Relaxed surfaces of Hf2PbO2 (I4/mmm)

Miller indices refer to the conventional cell with roughly a = 3.7 Å, c = 11.8 Å. A slab's termination, or an adsorbate's site, needn't be the most stable one. Unless it was free, the lattice is the bulk crystal's, which may come from another functional.

A (103) slab (12 Hf, 12 O and 6 Pb atoms), relaxed in r2SCAN:
30
Lattice="3.6678 0 0 -1.8339 8.056 0 0 0 29.736" pbc="T T F"
O 1.834 2.108 7.53
Pb 1.834 5.661 7.789
Hf 0 2.993 8.242
Hf 1.834 0.134 8.273
O 0 0.92 8.869
O 0 7.808 10.28
Hf 0 5.688 10.697
Pb 1.834 3.157 10.768
Hf 0 0.614 11.101
O 1.834 6.498 11.509
O 0 5.208 12.817
Hf 0 3.128 13.409
Pb 1.834 0.558 13.579
Hf 1.834 6.036 13.61
O 1.834 3.938 14.179
O 0 2.696 15.557
Hf 0 0.598 16.126
Pb 0 6.076 16.157
Hf 1.834 3.506 16.327
O 1.834 1.426 16.919
O 0 0.136 18.227
Hf 1.834 6.02 18.635
Hf 1.834 0.946 19.039
Pb 0 3.477 18.968
O 0 6.882 19.456
O 1.834 5.714 20.867
Hf 1.834 3.641 21.494
Hf 0 6.5 21.463
Pb 0 0.973 21.947
O 0 4.526 22.206

A (105) slab (24 Hf, 24 O and 12 Pb atoms), relaxed in r2SCAN:
60
Lattice="7.3356 0 0 -1.8339 10.8954 0 0 0 26.8862" pbc="T T F"
O 3.673 1.998 7.301
Pb 5.504 10.871 7.463
O 1.91 4.545 7.978
O 5.422 4.571 7.989
Hf 2.026 2.494 8.224
Hf 5.307 2.526 8.23
Hf 0.014 5.163 8.819
O 0.006 3.108 8.987
Hf 3.642 5.229 8.962
Pb 5.522 7.855 9.129
Pb 1.828 7.875 9.177
O 1.921 1.594 10.059
O 5.418 1.607 10.057
Hf -0.083 10.344 10.117
Hf 3.758 10.358 10.103
O 3.671 0.001 10.877
Hf 0.004 2.271 10.978
O 0.002 0.096 11.123
Hf 3.666 2.307 11.074
Pb 1.831 4.78 11.404
Pb 5.518 4.841 11.358
Hf 0.018 7.267 11.981
Hf 3.654 7.274 11.97
O -0.025 9.404 12.04
O 3.696 9.406 12.016
O 5.497 7.831 12.94
Hf 1.839 10.03 12.876
O 1.839 7.868 12.978
Hf 5.499 10.016 13.07
Pb 5.475 1.654 13.432
Pb 1.861 1.616 13.454
Hf 0.003 4.15 13.816
O 0.005 6.334 13.947
O 3.663 6.297 13.908
Hf 3.663 4.135 14.01
O 5.527 4.762 14.847
O 1.806 4.76 14.87
Hf 1.848 6.891 14.916
Hf 5.484 6.898 14.905
Pb -0.016 9.324 15.528
Pb 3.671 9.385 15.482
Hf 3.669 0.963 15.812
O -0.002 3.174 15.764
Hf -0.004 0.999 15.908
O 3.665 3.269 16.009
O 1.918 1.663 16.83
O 5.414 1.676 16.827
Hf 1.743 3.807 16.783
Hf 5.585 3.822 16.769
Pb 3.674 6.29 17.709
Pb -0.02 6.31 17.758
O -0.006 0.162 17.9
Hf 1.86 8.936 17.925
Hf 5.488 9.003 18.068
Hf 2.029 0.745 18.656
Hf 5.31 0.776 18.662
O 0.079 9.594 18.897
O 3.592 9.621 18.908
Pb -0.003 3.295 19.423
O 3.662 1.272 19.585

A (001) slab (12 Hf, 12 O and 6 Pb atoms), relaxed in r2SCAN:
30
Lattice="3.6678 0 0 0 7.3356 0 0 0 32.6543" pbc="T T F"
Pb 0 7.331 7.414
O 1.834 3.665 8.337
Hf 1.834 1.99 9.31
Hf 1.834 5.338 9.312
O 0 1.972 10.361
O 0 5.356 10.362
O 1.834 7.333 10.512
Hf 0 7.334 11.45
Hf 0 3.662 11.669
Pb 1.834 1.837 13.369
Pb 1.834 5.494 13.36
Hf 0 7.32 15.14
Hf 0 3.684 15.22
O 0 1.824 16.327
O 1.834 3.678 16.328
O 0 5.513 16.338
O 1.834 7.324 16.316
Hf 1.834 1.818 17.434
Hf 1.834 5.517 17.514
Pb 0 0.007 19.294
Pb 0 3.665 19.286
Hf 1.834 1.839 20.985
Hf 1.834 5.503 21.204
O 0 5.505 22.143
O 1.834 0.146 22.292
O 1.834 3.529 22.293
Hf 0 0.163 23.343
Hf 0 3.511 23.345
O 0 1.837 24.318
Pb 1.834 5.506 25.24

A (102) slab (28 Hf, 28 O and 14 Pb atoms), relaxed in r2SCAN:
70
Lattice="7.3356 0 0 0 13.8684 0 0 0 25.8945" pbc="T T F"
O 5.499 2.414 7.537
O 1.831 2.138 7.566
Pb 1.83 5.587 7.768
Hf 0.04 3.138 8.181
Hf 3.623 3.137 8.163
Pb 3.7 11.833 8.647
Pb 7.295 11.833 8.64
Hf 1.832 0.386 8.7
Hf 5.498 0.435 8.711
O 3.67 1.314 9.1
O 7.328 1.303 9.094
O 0.006 8.497 9.139
O 3.66 8.499 9.141
Hf 5.502 9.428 9.732
Hf 1.831 9.493 9.672
Hf 0.07 6.665 10.072
Hf 3.595 6.666 10.065
Pb 5.499 4.12 10.417
O 5.502 7.394 10.521
Pb 1.821 4.026 10.569
O 1.833 0.612 10.731
O 5.5 0.631 10.742
O 1.832 7.563 10.715
Hf 3.674 1.65 11.333
Hf 7.328 1.633 11.344
Hf 1.839 12.487 11.578
Hf 5.497 12.484 11.574
Pb 3.695 10.013 12.111
Pb 7.309 10.007 12.116
O 0.006 13.393 12.148
O 0.003 6.577 12.213
O 3.662 6.583 12.199
O 3.662 13.441 12.17
Hf 5.509 7.534 12.802
Hf 1.821 7.528 12.891
Hf 3.68 4.544 13.003
Hf 7.328 4.538 13.093
O 1.84 5.489 13.696
O 5.498 5.496 13.682
O 1.84 12.5 13.725
O 5.496 12.548 13.746
Pb 1.807 2.059 13.783
Pb 5.528 2.065 13.778
Hf 0.005 13.456 14.32
Hf 3.663 13.453 14.317
Hf 1.828 10.423 14.561
Hf 5.509 10.44 14.551
O 3.67 4.509 15.179
O 0.002 11.441 15.152
O 3.669 11.46 15.163
Pb 3.681 8.046 15.325
O 0 4.679 15.373
Pb 0.002 7.952 15.477
Hf 1.907 5.406 15.83
Hf 5.432 5.407 15.822
Hf -0.001 2.645 16.162
Hf 3.671 2.58 16.223
O 1.842 3.573 16.754
O 5.495 3.576 16.755
O 1.832 10.758 16.795
O 5.509 10.769 16.8
Pb 1.802 0.239 17.247
Hf 0.003 11.637 17.183
Hf 3.669 11.687 17.195
Pb 5.542 0.239 17.255
Hf 1.879 8.936 17.731
Hf 5.462 8.935 17.714
Pb 3.672 6.485 18.126
O 3.67 9.934 18.329
O 0.002 9.659 18.357
